Relaxed structures: Fm-3m TaC(100) on R-3m NaScO2(10-14)

2 cells of TaC(100) on 1 of NaScO2(10-14), with [011] along [1-210]; the film is strained by +2.8% and +0.1% in the plane and −0.2% along its normal. The learned potential PET-MAD placed the film on the substrate, for up to three pairs of terminations. DFT then relaxed up to 6 Å on each side of the interface, with the rest of the substrate held and the rest of the film rigid, and the same atoms of each slab alone.

The interface (12 C, 8 Na, 16 O, 8 Sc and 12 Ta atoms), relaxed in r2SCAN+rVV10:
56
Lattice="3.155 0 0 0 6.4756 0 0 0 43.2" pbc="T T F"
Na 1.578 2.211 6.965
O 3.153 4.053 7.001
O 0.001 0.351 7.223
Sc 1.576 5.35 7.195
O 1.577 5.541 9.22
Sc 3.154 0.523 9.314
Na 3.154 3.714 9.351
O 1.578 1.916 9.472
O 0 0.598 11.456
Sc 1.577 2.028 11.585
Na 1.577 5.265 11.585
O 0 3.458 11.713
O 1.577 2.135 13.715
Na 0 0.327 13.844
Sc 0 3.565 13.844
O 1.577 4.995 13.972
O 0 3.672 15.974
Na 1.577 1.864 16.103
Sc 1.577 5.102 16.103
O 0 0.056 16.231
O 1.577 5.209 18.233
Sc 0 0.16 18.362
Na 0 3.391 18.357
O 1.577 1.581 18.499
O 0 0.267 20.472
Sc 1.577 1.698 20.622
Na 1.577 4.91 20.597
O 0 3.096 20.741
Na 0 6.426 22.744
O 1.577 1.773 22.794
Sc 3.155 3.251 22.901
O 1.577 4.652 22.964
C 3.154 3.189 25.116
C 3.154 6.449 25.107
Ta 1.577 1.549 25.211
Ta 1.577 4.853 25.182
C 1.577 1.581 27.327
Ta 3.155 3.235 27.331
C 1.577 4.824 27.337
Ta 3.155 6.409 27.354
Ta 1.577 1.593 29.512
Ta 1.577 4.813 29.522
C 3.155 3.201 29.57
C 3.155 6.444 29.574
C 1.577 1.585 31.771
Ta 3.155 3.204 31.771
C 1.577 4.823 31.771
Ta 3.155 6.442 31.771
Ta 1.578 1.584 33.937
Ta 1.578 4.822 33.937
C 0.001 3.204 34.011
C 0.001 6.442 34.011
Ta 0.004 3.207 36.061
Ta 0.004 6.445 36.061
C 1.582 1.586 36.273
C 1.582 4.824 36.273

The strained slab of Fm-3m TaC(100) alone (12 C and 12 Ta atoms), relaxed in r2SCAN+rVV10:
24
Lattice="3.155 0 0 0 6.4756 0 0 0 25.6" pbc="T T F"
C 3.151 3.225 7.198
C 3.151 6.463 7.198
Ta 1.573 1.607 7.391
Ta 1.573 4.844 7.391
C 1.573 1.606 9.45
Ta 3.151 3.225 9.508
C 1.573 4.844 9.45
Ta 3.151 6.463 9.508
Ta 1.573 1.609 11.655
C 3.151 3.228 11.708
Ta 1.573 4.847 11.655
C 3.151 6.466 11.708
C 1.573 1.607 13.905
Ta 3.151 3.226 13.905
C 1.573 4.845 13.905
Ta 3.151 6.464 13.905
Ta 1.575 1.606 16.071
C 3.153 3.225 16.144
Ta 1.575 4.843 16.071
C 3.153 6.463 16.144
Ta 0.001 3.228 18.195
Ta 0.001 6.466 18.195
C 1.578 1.607 18.406
C 1.578 4.845 18.406
